Relaxed point defects in CuSSr2F3 (P4/nmm)

Each is one defect in a periodic cell, named by the atoms that it adds and removes. Nearby atoms may have rearranged, and its site needn't be the most stable one. Unless it was free, the lattice is the bulk crystal's, which may come from another functional.

S in place of one F atom (Cu16F47S17Sr32, charge -1), loosely relaxed in r2SCAN:
112
Lattice="8.0158 8.0158 0 -8.0158 8.0158 0 0 0 14.3901" pbc="T T T"
Cu -5.008 9.026 0.048
Cu 3.006 9.016 0.004
S 0.935 0.999 1.25
S -2.997 4.96 1.305
S 0.993 5.053 1.306
S 5.018 5.054 1.307
S -2.938 9.016 1.251
S 0.993 12.976 1.306
S 1.023 9.015 1.356
S 4.989 9.016 1.356
Sr 3.006 3.192 2.727
Sr -5.01 6.826 2.726
Sr -1.005 3.003 2.8
Sr -0.998 7.013 2.801
Sr 3.006 7.035 2.801
Sr 7.01 7.015 2.801
Sr -0.998 11.019 2.802
Sr 3.007 10.996 2.801
S -5.012 9.017 4.231
F 0.876 3.112 4.254
F -1.002 5.009 4.25
F 3.004 5.083 4.277
F -2.882 6.905 4.251
F 1.007 7.022 4.256
F 5.004 7.023 4.257
F -0.961 9.014 4.262
F 3.006 9.016 4.263
F 6.973 9.018 4.263
F 1.008 11.01 4.256
F 5.006 11.01 4.256
F -2.882 11.125 4.254
F 3.007 12.949 4.276
F -1.002 13.025 4.251
F 0.878 14.922 4.252
Sr -3.002 5.013 5.726
Sr 0.997 5.005 5.726
Sr 1.016 9.016 5.726
Sr 4.995 9.018 5.726
Sr -3.003 13.02 5.725
Sr 0.999 13.029 5.724
Sr 0.888 1.004 5.812
Sr -2.891 9.016 5.811
F 0.971 3.024 7.242
F -5.011 5.016 7.207
F -1.002 5.009 7.212
F 3.006 5.002 7.207
F -2.976 6.995 7.241
F 1.011 7.009 7.201
F 5.002 7.009 7.2
F 3.006 9.017 7.202
F -2.977 11.036 7.242
F 1.009 11.024 7.2
F 5 11.025 7.2
F -1.003 13.024 7.212
F 0.971 15.013 7.241
F -0.903 9.015 7.276
F 6.914 9.019 7.277
F -5.012 9.018 7.354
Sr -1.015 3.016 8.692
Sr -5.01 7.015 8.681
Sr -0.99 7.003 8.692
Sr 3.006 7.004 8.661
Sr 7.001 7.005 8.693
Sr -5.011 11.018 8.682
Sr -0.99 11.029 8.692
Sr 3.005 11.03 8.66
F -1.001 1.002 10.139
F 0.997 3.004 10.141
F -1.002 5.01 10.137
F 3.005 5.017 10.136
F -3.003 7.015 10.141
F 1.014 7.008 10.124
F 4.996 7.009 10.124
F -1.003 9.016 10.139
F 3.005 9.017 10.108
F -3.003 11.02 10.14
F 1.014 11.025 10.124
F 4.996 11.026 10.125
F -1.003 13.025 10.135
F 3.005 13.018 10.136
F 0.998 15.031 10.141
F -5.011 9.017 10.184
Sr 0.999 1.001 11.605
Sr -3.008 5.011 11.585
Sr 1.002 5.007 11.586
Sr 5.008 5.007 11.587
Sr -3.005 9.017 11.604
Sr 1.004 9.017 11.567
Sr 5.008 9.017 11.568
Sr 1.002 13.027 11.585
S -1.025 3.015 12.988
S 3.006 3.035 13.041
S -5.011 6.986 13.043
S -0.98 7.002 12.99
S 3.006 7.044 12.994
S 6.991 7.002 12.989
S -0.981 11.03 12.988
S 3.006 10.989 12.993
Cu 0.974 3.021 14.369
Cu -1.001 5.007 14.38
Cu 3.006 5.078 14.353
Cu -2.98 6.994 14.368
Cu 1 7.056 14.356
Cu 5.012 7.057 14.356
Cu -0.956 9.017 14.377
Cu 6.969 9.017 14.377
Cu -2.979 11.037 14.37
Cu 1 10.972 14.355
Cu 5.012 10.972 14.355
Cu -1.002 13.024 14.38
Cu 3.006 12.956 14.351
Cu 0.974 15.008 14.367

S in place of one Sr atom (Cu16F48S17Sr31, charge -2), loosely relaxed in r2SCAN:
112
Lattice="8.0158 8.0158 0 -8.0158 8.0158 0 0 0 14.3901" pbc="T T T"
Cu 4.947 6.938 0.015
Cu -3.063 7.145 0.041
Cu 0.978 10.956 0.012
Cu -2.874 11.067 0.024
Cu 3.158 12.832 0.048
Cu -0.946 12.872 0.002
Cu -1.07 5.487 0.148
Cu 2.824 8.726 0.1
S 1.023 4.999 1.285
S 4.845 8.897 1.446
S 0.931 9.01 1.412
S -3.001 9.074 1.403
S -3.003 13.012 1.445
S -3.088 5.178 1.496
S -6.953 9.076 1.495
S 0.994 12.939 1.466
Sr -1.048 3.033 2.631
Sr 7.002 7.029 2.728
Sr -5.02 7.034 2.84
Sr 2.97 6.973 2.843
Sr -4.996 11.034 2.799
Sr -1.023 11.022 2.842
Sr -1.04 7.065 2.86
Sr 2.976 10.986 2.851
F -1.03 1.029 4.159
F -3.006 3.007 4.233
F 0.957 3.043 4.184
F -1.02 5.006 4.225
F 0.971 15.024 4.235
F 2.989 4.995 4.291
F -3.023 7.037 4.322
F 0.971 7.014 4.289
F 5.012 7.009 4.255
F -4.996 9.042 4.265
F -1.004 9.035 4.324
F 2.974 8.994 4.316
F -3.01 11.022 4.293
F 0.986 11.002 4.304
F -1.006 13.046 4.26
F 2.996 13.017 4.287
Sr 0.973 1.026 5.634
Sr -3.002 4.999 5.711
Sr 0.974 4.994 5.71
Sr 5.011 5.021 5.712
Sr 5.028 9.021 5.686
Sr 0.999 13.032 5.717
Sr -3.017 9.022 5.754
Sr 1 9.005 5.771
F -0.995 1.009 7.091
F 0.993 2.994 7.09
F -7.011 7.035 7.093
F -5.041 9.025 7.106
F -1.012 5.012 7.186
F 3.003 5.027 7.162
F -2.992 7.001 7.189
F 1.006 6.999 7.21
F 5.004 7.019 7.162
F -1.002 8.998 7.217
F 3.024 9.012 7.203
F -2.983 11.033 7.17
F 1.024 11.017 7.202
F 5.013 11.016 7.176
F -0.998 13.005 7.16
F 3.013 13.006 7.178
Sr -5.006 11.013 8.637
Sr -0.977 15.036 8.622
Sr -0.977 2.989 8.677
Sr -5.034 7.042 8.651
Sr -1.003 6.985 8.7
Sr 3.036 7.003 8.684
Sr -0.996 11.016 8.662
Sr 3.047 11.012 8.69
F 1.039 3.296 9.853
F -4.826 9.03 9.929
F 6.806 8.987 9.882
F 0.994 14.849 9.931
F -4.979 4.998 10.095
F 3.083 5.029 10.126
F -3.001 6.992 10.115
F 1.022 6.995 10.117
F 5.031 6.975 10.132
F -1.001 9.013 10.11
F 3.064 9.006 10.148
F -2.974 11.049 10.091
F 1.016 11.011 10.09
F -1.019 13.006 10.079
F -2.991 3.024 10.193
F -1.029 5.018 10.192
Sr -3.086 9.037 11.534
Sr 0.985 13.085 11.495
Sr 1.067 4.933 11.559
Sr -3.036 5.045 11.582
Sr 1.008 9.013 11.557
Sr 5.169 8.969 11.578
Sr -2.957 13.005 11.574
S -0.234 2.399 12.558
S -4.958 6.939 13.016
S 2.998 6.99 12.98
S -1.008 7.152 12.984
S -0.961 11.007 12.972
S 2.847 11.05 12.952
S -4.767 11.058 13.039
S -1.048 14.854 13.151
S -1.608 3.465 13.7
Cu 0.056 0.616 13.922
Cu 1.413 2.871 14.336
Cu -5.218 8.771 14.335
Cu 1.224 14.54 14.303
Cu 3.082 5.005 14.374
Cu 0.977 6.982 14.382
Cu -1.067 9.081 14.388
Cu 4.484 10.539 14.365

S in place of one Sr atom (Cu16F48S17Sr31, charge -4), relaxed in r2SCAN:
112
Lattice="8.0158 8.0158 0 -8.0158 8.0158 0 0 0 14.3901" pbc="T T T"
Cu 2.938 5.013 0.075
Cu -0.885 5.132 0.113
Cu -2.938 7.017 0.144
Cu 1 7.05 0.074
Cu 4.847 7.136 0.086
Cu -0.988 9.019 0.102
Cu 2.952 9.018 0.061
Cu 4.845 10.9 0.087
Cu -2.939 11.02 0.146
Cu 0.999 10.988 0.074
Cu -0.885 12.908 0.112
Cu 2.937 13.023 0.075
S -3.043 5.031 1.442
S 4.973 4.991 1.444
S -2.958 9.018 1.444
S 1.02 5.143 1.503
S 0.988 9.018 1.498
S 4.906 9.018 1.512
S 1.019 12.893 1.504
S -7.005 9.02 1.587
Sr -0.976 3.019 2.753
Sr 2.981 3.017 2.778
Sr -5.035 7.002 2.778
Sr -0.973 15.016 2.754
Sr -0.98 7.03 2.895
Sr 2.999 7.027 2.913
Sr -0.977 11.007 2.896
Sr 3 11.011 2.913
F -4.953 9.017 4.244
F 7.004 9.017 4.241
F -2.972 3.011 4.295
F 1.004 3.062 4.266
F -5.003 5.017 4.338
F -0.978 5.018 4.318
F 3.01 5.002 4.338
F -3.007 7.028 4.308
F 5.045 7.007 4.294
F -3.008 11.007 4.307
F -0.976 13.017 4.319
F 1.008 14.972 4.267
F 1.006 7.035 4.412
F -0.974 9.018 4.39
F 3.011 9.017 4.405
F 1.009 10.999 4.412
Sr -6.97 9.016 5.64
Sr -2.986 5.026 5.749
Sr -2.987 13.009 5.747
Sr 1.027 5.003 5.837
Sr -3.007 9.017 5.782
Sr 5.068 9.016 5.819
Sr 1.028 13.029 5.833
Sr 1.02 9.017 5.867
F -0.874 1 7.079
F 1.045 2.946 7.084
F -6.973 7.068 7.084
F -2.97 3.068 7.156
F -4.953 4.973 7.246
F -1.002 5.019 7.245
F 3.065 5.042 7.245
F 5.049 6.947 7.157
F -2.979 7.01 7.234
F -4.994 9.014 7.151
F -2.977 11.023 7.233
F -1 13.013 7.246
F 1.049 7.021 7.313
F -1.002 9.017 7.288
F 3.018 9.016 7.251
F 1.049 11.013 7.313
Sr -0.993 2.937 8.701
Sr 2.983 3.007 8.724
Sr -5.034 7.012 8.726
Sr 7.024 7.084 8.703
Sr -0.991 6.979 8.769
Sr 3.173 7.067 8.79
Sr 3.171 10.967 8.791
Sr -0.99 11.055 8.769
F 5.351 9.019 8.96
F 0.995 3.997 9.48
F 0.996 14.041 9.48
F -4.691 9.019 9.936
F -2.993 6.992 10.211
F 1.048 7.088 10.155
F -1.019 9.019 10.198
F -2.993 11.045 10.209
F 1.05 10.95 10.153
F -2.899 3.139 10.324
F -4.863 4.941 10.258
F -1.093 5.103 10.307
F 3.156 5.08 10.256
F 5.118 6.884 10.328
F 3.02 9.017 10.315
F -1.094 12.933 10.308
S 0.245 0.999 10.647
Sr 5.279 9.021 11.497
Sr 1.021 5.087 11.563
Sr -3.103 9.02 11.645
Sr 1.02 12.951 11.565
Sr 1 9.022 11.657
Sr -2.991 5.052 11.766
Sr -2.993 12.982 11.768
Cu 0.894 2.211 12.474
Cu -7.117 7.811 12.473
S 2.972 3.046 13.135
S -5.041 6.975 13.135
S 2.952 7.032 13.095
S -1.005 7.07 13.098
S -1.006 10.968 13.099
S 2.951 11.004 13.094
S -1.102 3.123 13.338
S -1.102 14.917 13.333
Cu -5.605 9.018 14.199
Cu -0.53 1.002 14.294

S in place of one Sr atom (Cu16F48S17Sr31, charge -5, atomic moments summing to 0.6 μB), relaxed in r2SCAN:
112
Lattice="8.0158 8.0158 0 -8.0158 8.0158 0 0 0 14.3901" pbc="T T T"
Cu 2.933 5.014 0.072
Cu -0.864 5.153 0.096
Cu -2.941 7.013 0.144
Cu 1.007 7.06 0.073
Cu 4.858 7.11 0.087
Cu -0.944 9.019 0.099
Cu 2.967 9.018 0.057
Cu 4.857 10.925 0.087
Cu -2.941 11.023 0.145
Cu 1.007 10.978 0.074
Cu -0.864 12.886 0.096
Cu 2.933 13.022 0.073
S -3.038 5.03 1.465
S 4.978 4.991 1.465
S 1.021 5.147 1.511
S -2.909 9.018 1.461
S 0.999 9.019 1.52
S 4.885 9.018 1.515
S 1.021 12.892 1.51
S -6.99 9.018 1.699
Sr -0.974 3.011 2.743
Sr -0.972 15.026 2.743
Sr 2.981 3.005 2.764
Sr -5.034 7.017 2.763
Sr -0.979 7.031 2.898
Sr 2.997 7.028 2.905
Sr -0.978 11.005 2.897
Sr 2.997 11.008 2.905
F 6.981 9.018 4.249
F -2.98 3.011 4.302
F 1.005 3.078 4.276
F -5.007 5.017 4.339
F -0.982 5.019 4.324
F 3.007 5.002 4.34
F -3.009 7.033 4.32
F 5.037 7.007 4.301
F -4.936 9.017 4.262
F -3.009 11.002 4.319
F -0.98 13.017 4.323
F 1.009 14.957 4.275
F 1.008 7.036 4.422
F -0.977 9.018 4.41
F 3.003 9.017 4.42
F 1.011 10.998 4.421
Sr -6.98 9.016 5.62
Sr -2.993 5.031 5.749
Sr -2.992 13.003 5.75
Sr 1.023 5.004 5.843
Sr -3.01 9.018 5.805
Sr 5.06 9.017 5.827
Sr 1.024 13.029 5.843
Sr 1.012 9.017 5.88
F -0.886 1 7.056
F 1.037 2.939 7.072
F -6.98 7.077 7.071
F -2.98 3.075 7.157
F -4.954 4.978 7.25
F -1.016 5.03 7.235
F 3.061 5.038 7.249
F 5.036 6.942 7.157
F -5.009 9.015 7.152
F -1.013 13.002 7.234
F -2.995 7.01 7.251
F 1.045 7.021 7.322
F -1.005 9.017 7.308
F 3.009 9.016 7.267
F -2.994 11.024 7.251
F 1.047 11.011 7.322
Sr -0.989 2.942 8.688
Sr 7.024 7.075 8.687
Sr 2.95 3.003 8.75
Sr -5.067 7.016 8.75
Sr -0.997 6.973 8.791
Sr 3.171 7.064 8.812
Sr 3.171 10.97 8.812
Sr -0.996 11.064 8.79
F 5.333 9.019 8.938
F 0.979 4.123 9.392
F 0.978 13.913 9.392
F -4.636 9.016 9.923
F -2.997 6.988 10.219
F 1.049 7.096 10.159
F -1.02 9.02 10.209
F 1.051 10.94 10.16
F -2.998 11.048 10.219
F -2.889 3.129 10.323
F -4.862 4.943 10.263
F -1.107 5.098 10.318
F 3.157 5.077 10.262
F 5.124 6.894 10.323
F 3.039 9.017 10.335
F -1.107 12.937 10.317
S 0.324 1.002 10.485
Sr 5.351 9.018 11.499
Sr 1.015 5.071 11.569
Sr 1.013 12.967 11.569
Sr -3.116 9.019 11.682
Sr 1.01 9.018 11.668
Sr -2.998 5.054 11.78
Sr -2.997 12.984 11.778
Cu 0.858 2.186 12.42
Cu -7.152 7.837 12.42
S 3.003 3.08 13.146
S -5.014 6.941 13.148
S 2.953 7.041 13.1
S -0.994 7.084 13.099
S -0.994 10.955 13.099
S 2.951 10.995 13.1
S -1.11 3.164 13.32
S -1.109 14.874 13.318
Cu -5.794 9.021 14.117
Cu -0.339 1.001 14.254

Sr in place of one F atom (Cu16F47S16Sr33, charge +1), loosely relaxed in r2SCAN:
112
Lattice="8.0158 8.0158 0 -8.0158 8.0158 0 0 0 14.3901" pbc="T T T"
Cu 1.002 3.076 0.035
Cu -0.977 5.045 0.009
Cu 2.998 5.045 0.007
Cu -4.941 9.018 0.047
Cu -0.973 9.019 0.004
Cu 2.995 9.018 0.004
Cu 6.947 9.018 0.046
Cu -0.977 12.992 0.009
Cu 2.997 12.991 0.007
Cu 1.001 14.96 0.035
S 0.998 1.002 1.291
S -2.995 5.003 1.323
S -2.97 9.019 1.339
S -2.994 13.032 1.323
S 1.008 5.035 1.357
S 1.013 9.018 1.36
S 4.994 9.018 1.354
S 1.008 13.001 1.357
Sr -1.014 3.025 2.76
Sr -4.973 6.981 2.751
Sr -0.99 7.028 2.81
Sr 3.003 7.027 2.799
Sr -0.99 11.007 2.81
Sr 3.004 11.009 2.799
Sr -4.973 11.054 2.752
Sr -1.014 15.01 2.76
F -4.977 9.017 4.093
F -2.996 2.995 4.233
F 1.009 3.039 4.185
F -0.986 5.003 4.235
F 3.011 5.02 4.23
F -2.999 7.014 4.23
F 5.019 7.024 4.233
F -0.987 9.017 4.245
F 6.983 9.018 4.188
F -2.999 11.021 4.231
F -0.986 13.031 4.235
F 3.012 13.015 4.23
F 1.01 14.996 4.185
F 1.013 7.01 4.254
F 3.017 9.017 4.258
F 1.012 11.025 4.255
Sr -6.968 9.018 5.428
Sr -2.993 5.007 5.647
Sr -2.993 13.028 5.647
Sr 1.012 5.013 5.697
Sr -3.024 9.018 5.725
Sr 1.001 9.017 5.701
Sr 5.015 9.017 5.694
Sr 1.013 13.023 5.697
F -0.942 1 7.238
F -0.994 5.03 7.17
F 3.023 5.059 7.158
F -2.901 6.94 7.163
F 1.013 7.012 7.185
F 4.985 7.012 7.17
F -0.984 9.017 7.188
F 3.016 9.018 7.187
F 1.014 11.022 7.185
F 4.987 11.022 7.169
F -2.898 11.097 7.163
F -0.992 13.006 7.17
F 3.025 12.977 7.158
F 0.933 3.002 7.258
F 0.933 15.035 7.258
Sr -4.773 6.821 8.639
Sr -6.931 9.018 8.611
Sr -4.772 11.216 8.638
Sr -1.179 3.182 8.681
Sr 6.837 6.837 8.681
Sr -0.957 7.048 8.665
Sr 2.978 7.042 8.667
Sr -0.956 10.986 8.665
Sr 2.979 10.994 8.666
F -0.964 1.002 10.083
F 1.006 2.966 10.057
F 1.012 7.015 10.139
F -7.01 7.054 10.057
F -0.985 9.017 10.146
F 3.012 9.018 10.134
F 1.013 11.02 10.139
F -1.01 5.044 10.162
F 3.02 5.057 10.177
F -2.956 7 10.17
F 4.974 7.005 10.164
F -5.106 9.019 10.207
F -2.955 11.035 10.17
F 4.974 11.031 10.164
F -1.009 12.991 10.162
F 3.022 12.979 10.177
Sr 1.011 5.011 11.588
Sr -3 9.018 11.59
Sr 1.011 9.017 11.601
Sr 5.001 9.018 11.6
Sr 1.011 13.024 11.588
Sr -3.005 5.013 11.661
Sr -3.005 13.022 11.661
Sr 0.998 1.002 11.892
S -1 3.011 13.036
S -0.983 7.019 13.022
S 3.006 7.024 13.028
S -0.983 11.017 13.021
S 3.006 11.012 13.028
S -1 15.026 13.036
S 3.01 3.016 13.053
S -5.006 7.004 13.053
Cu -2.965 7.025 14.381
Cu 1.005 7.03 14.384
Cu 4.991 7.032 14.385
Cu -2.964 11.011 14.38
Cu 1.005 11.007 14.384
Cu 4.99 11.003 14.385

Sr in place of one F atom (Cu16F47S16Sr33, charge +3), relaxed in r2SCAN:
112
Lattice="8.0158 8.0158 0 -8.0158 8.0158 0 0 0 14.3901" pbc="T T T"
Cu 1.049 3.114 0.04
Cu 2.987 5.027 0.014
Cu -0.987 5.073 0.029
Cu 4.945 7.021 0.026
Cu -4.942 9.018 0.049
Cu -0.995 9.018 0.007
Cu 2.943 9.018 0.039
Cu 4.945 11.014 0.026
Cu -0.987 12.963 0.029
Cu 2.987 13.008 0.013
Cu 1.05 14.92 0.039
Cu 6.888 9.018 0.093
S 0.994 1.002 1.282
S -3.02 5.038 1.305
S -3.019 12.997 1.306
S 1.008 5.034 1.35
S -3.007 9.017 1.374
S 0.982 9.018 1.384
S 4.959 9.017 1.366
S 1.006 13 1.35
Sr -1.051 3.055 2.725
Sr 6.966 6.965 2.725
Sr -4.975 6.996 2.77
Sr -0.974 7.008 2.78
Sr 3.001 7.013 2.799
Sr -4.974 11.038 2.769
Sr -0.974 11.025 2.78
Sr 3 11.021 2.799
F 6.918 9.019 4.143
F -3.004 3.014 4.247
F 0.979 3.051 4.165
F -4.99 5.027 4.247
F 3.027 4.989 4.247
F -2.977 7.011 4.237
F 5.015 7.005 4.247
F -0.953 9.015 4.219
F 3.013 9.016 4.247
F -2.977 11.021 4.236
F -0.984 13.027 4.25
F 0.98 14.986 4.166
F -0.985 5.006 4.25
F 1.017 6.997 4.256
F -4.97 9.017 4.337
F 1.015 11.036 4.257
Sr 0.897 1.003 5.327
Sr -2.87 9.017 5.611
Sr -2.985 5.003 5.654
Sr 1.037 5.023 5.667
Sr 1.024 9.017 5.689
Sr 4.975 9.017 5.675
Sr -2.985 13.031 5.654
Sr 1.037 13.012 5.668
F 1.442 2.705 7.104
F -6.569 7.319 7.102
F -0.878 1 7.237
F -0.954 4.966 7.188
F 3.029 5.107 7.169
F 0.99 7.004 7.176
F 4.995 7.03 7.188
F -3.041 7.071 7.16
F -0.985 9.017 7.175
F 3.006 9.019 7.179
F -3.039 10.967 7.161
F 0.99 11.032 7.176
F 4.999 11.004 7.188
F 3.033 12.929 7.169
F -0.954 13.071 7.189
Sr -1.235 3.177 8.738
Sr 6.777 6.843 8.739
Sr -0.969 7.043 8.657
Sr 2.95 7.089 8.677
Sr -6.992 9.017 8.703
Sr 2.951 10.949 8.677
Sr -0.97 10.993 8.658
Sr 3.241 3.365 8.753
Sr -4.773 6.656 8.755
F -4.78 9.018 9.48
F 1.045 2.975 10.016
F -6.971 7.041 10.013
F -0.932 1.001 10.089
F 0.975 7.02 10.131
F -1.014 9.018 10.102
F 0.976 11.019 10.13
F -1.014 5.03 10.167
F 3.01 5.136 10.232
F -2.937 6.951 10.196
F 4.958 7.03 10.183
F 2.986 9.02 10.16
F 4.961 11.008 10.182
F -2.94 11.084 10.196
F 3.014 12.901 10.233
F -1.016 13.006 10.168
Sr 0.982 5.06 11.638
Sr -2.971 9.018 11.568
Sr 0.976 9.019 11.604
Sr 0.982 12.976 11.638
Sr -2.997 4.988 11.723
Sr 5.016 5.033 11.722
Sr 4.946 9.019 11.661
Sr 0.887 1.002 12.042
S -5.027 7.043 12.976
S -1.012 7.032 13.035
S 2.98 7.024 13.045
S -5.027 10.993 12.977
S -1.013 11.004 13.034
S 2.98 11.011 13.045
S -1.018 3.014 13.072
S 6.998 7.006 13.072
Cu -3.016 7.073 14.369
Cu 0.99 7.062 14.389
Cu -3.016 10.962 14.369
Cu 0.989 10.974 14.388

Sr in place of one F atom (Cu16F47S16Sr33, charge -1), loosely relaxed in r2SCAN:
112
Lattice="8.0158 8.0158 0 -8.0158 8.0158 0 0 0 14.3901" pbc="T T T"
Cu 3.017 9.017 0.004
Cu 6.757 8.959 0.039
S 1.041 1.043 0.074
Cu -4.708 8.955 0.107
Cu 1.059 3.282 0.387
Cu 1.105 14.802 0.436
S -2.987 5.007 1.312
S -2.982 13.017 1.31
S 1.008 5.255 1.406
S -2.858 9.019 1.379
S 1.039 9.009 1.414
S 4.959 9.014 1.429
S 1.006 12.776 1.391
Sr 0.97 1.011 2.6
Sr 3.209 3.242 2.827
Sr -1.19 3.274 2.813
Sr -4.81 6.772 2.845
Sr -0.953 7.077 2.817
Sr 2.979 7.06 2.825
Sr -0.949 10.96 2.811
Sr 2.972 10.975 2.821
Sr -1.18 14.756 2.81
F -0.984 1.008 4.141
F 0.891 2.993 4.291
F -1.012 5.097 4.339
F -2.908 6.985 4.332
F 1.014 7.029 4.315
F 4.975 6.99 4.331
F -0.989 9.02 4.304
F 3.013 9.018 4.303
F 1.014 11.006 4.316
F 4.969 11.047 4.332
F -2.912 11.052 4.323
F -1.006 12.935 4.34
F 0.886 15.05 4.298
F 3.017 5.079 4.351
F 3.014 12.95 4.361
Sr -3.047 9.021 5.712
Sr 5.029 9.018 5.73
Sr -3.005 5.025 5.819
Sr 1.004 5.009 5.757
Sr 1.001 9.019 5.754
Sr -3.003 13.012 5.813
Sr 1.002 13.028 5.76
Sr -6.978 9.019 5.856
F -2.996 2.997 7.22
F 1.008 3.018 7.248
F -0.991 5.01 7.235
F 3.002 5.009 7.239
F -3.008 7.031 7.235
F 1.004 7.017 7.209
F 5.021 7.022 7.219
F -1 9.019 7.203
F 3.019 9.018 7.192
F 7.003 9.019 7.225
F -3.005 11.009 7.233
F 1.004 11.02 7.21
F -0.992 13.027 7.236
F 3 13.029 7.243
F 1.007 15.021 7.25
F -5.002 9.02 7.286
Sr -1 3.011 8.718
Sr -4.999 7.011 8.727
Sr -0.99 7.03 8.682
Sr 3 7.025 8.677
Sr -4.998 11.027 8.725
Sr -0.988 11.008 8.683
Sr 3 11.013 8.679
Sr -1 15.026 8.718
F -1 1.002 10.144
F -0.979 5.031 10.113
F 2.998 5.037 10.116
F -2.976 7.027 10.114
F 1.008 7.02 10.131
F 4.99 7.028 10.097
F -0.985 9.018 10.127
F 2.995 9.019 10.121
F -2.975 11.009 10.111
F 1.009 11.019 10.132
F 4.991 11.009 10.098
F -0.978 13.007 10.114
F 2.997 13.002 10.122
F 1.008 3.01 10.155
F -7.009 7.011 10.158
F -4.996 9.019 10.167
Sr -2.996 5.004 11.554
Sr 1.011 5.015 11.601
Sr -7.008 9.02 11.609
Sr -2.982 9.019 11.591
Sr 1.007 9.021 11.582
Sr 4.999 9.018 11.574
Sr -2.997 13.03 11.551
Sr 1.01 13.023 11.608
S -1.138 3.113 12.946
S 6.869 6.909 12.949
S 3.155 3.159 12.956
S -4.862 6.871 12.96
S -0.955 7.036 12.995
S 2.98 7.061 13.005
S -0.954 11 12.995
S 2.991 10.978 13.014
Cu -0.938 5.006 14.335
Cu 3.001 5.061 14.337
Cu -2.936 7.019 14.324
Cu 4.949 7.016 14.33
Cu -2.952 10.978 14.305
Cu 4.99 10.97 14.327
Cu -0.934 13.032 14.336
Cu 3.004 12.973 14.341
Cu 1.007 7.105 14.371
Cu -0.939 9.017 14.363
Cu 1.008 10.916 14.375

Sr in place of one F atom (Cu16F47S16Sr33, charge -3, atomic moments summing to 0.8 μB), relaxed in r2SCAN:
112
Lattice="8.0158 8.0158 0 -8.0158 8.0158 0 0 0 14.3901" pbc="T T T"
Cu -3.333 7.097 0.007
Cu -3.359 10.886 0.046
S 0.007 0.894 0.242
Cu 1.63 2.552 0.364
Cu -6.371 7.239 0.383
Cu 5.722 9.006 0.435
Cu -4.794 8.933 1.044
S -2.999 5.039 1.193
S 4.951 4.951 1.191
S 1.039 5.245 1.324
S -2.573 9.038 1.302
S 1.232 9.107 1.306
S 0.988 13.065 1.346
Sr -1.017 3.528 2.533
Sr -1.29 14.603 2.63
Sr 3.083 7.14 2.717
Sr -0.818 7.167 2.743
S 5.635 9.137 2.699
Sr -0.829 10.982 2.736
Sr 3.236 10.921 2.778
Sr 0.764 0.837 2.87
Sr 3.227 3.296 2.881
Sr -4.617 6.666 2.888
F 1.111 11.028 4.227
F 0.734 2.862 4.274
F -0.928 5.216 4.261
F 4.891 6.782 4.288
F 1.104 7.078 4.256
F 3.041 9.038 4.327
F -0.909 9.071 4.284
F -2.843 11.05 4.285
F -0.935 12.927 4.29
F -2.79 3.212 4.443
F 2.96 5.057 4.39
F -6.373 7.103 4.429
F -2.817 7.066 4.368
F 3.122 12.824 4.367
F 7.327 7.915 4.82
Sr 5.168 8.977 5.604
Sr 0.995 5.032 5.742
Sr -2.953 9.062 5.728
Sr 1.082 9.057 5.716
Sr 1.055 13.065 5.707
Sr -2.94 5.053 5.849
Sr -2.976 13.01 5.812
Sr -6.97 8.991 6.045
F -2.969 3.003 7.224
F -0.96 5.029 7.241
F 3.004 4.997 7.219
F -4.982 5.053 7.219
F 0.998 7.038 7.154
F 5.035 7.017 7.191
F -3.008 7.086 7.239
F -0.963 9.04 7.151
F 3.076 9.018 7.153
F -3.022 11.005 7.224
F 1.026 11.051 7.152
F -0.961 13.026 7.182
F -0.992 1.052 7.325
F 0.994 3.048 7.258
F -4.942 9.009 7.283
F 1.013 14.991 7.315
Sr 2.999 7.043 8.646
Sr -0.994 11.008 8.643
Sr 3.022 11.007 8.644
Sr 2.971 2.997 8.749
Sr 6.976 7.02 8.74
Sr -1.003 7.072 8.667
Sr -1.04 3.02 8.775
Sr -5.024 7.028 8.774
F 2.918 5.022 10.035
F -1.057 5.09 10.037
F 0.979 7.048 10.037
F 0.99 11.011 10.025
F -1.061 12.967 9.995
F 2.95 13.01 10.043
F 4.944 7.003 10.062
F -3.001 7.084 10.096
F -1.03 9.043 10.096
F 3.005 9.028 10.092
F -3.016 10.961 10.066
F 4.957 11.03 10.113
F 0.955 15.062 10.144
F 0.955 2.983 10.157
F -5.077 9.028 10.173
F 6.982 9.021 10.184
Sr 4.916 4.943 11.497
Sr -3.076 5.067 11.523
Sr 0.993 9.04 11.535
Sr 0.907 13.024 11.544
Sr 0.904 5.026 11.563
Sr -3.053 9.031 11.64
Sr 5.012 8.995 11.665
Sr 0.879 0.98 11.808
S -5.027 6.927 12.816
S 2.843 6.953 12.816
S -1.25 14.673 12.756
S 2.96 3.063 12.86
S -1.208 3.375 12.892
S -1.016 7.158 12.943
S -1.014 10.972 12.946
S 2.829 11.085 12.87
Cu 4.804 6.881 14.12
Cu 4.805 11.136 14.075
Cu -0.936 5.267 14.237
Cu -0.961 12.921 14.243
Cu 2.869 4.946 14.29
Cu 1.049 7.148 14.284
Cu 3.345 9.004 14.33
Cu -0.707 9.077 14.294
Cu 0.999 11.093 14.336
Cu 2.927 13.027 14.313
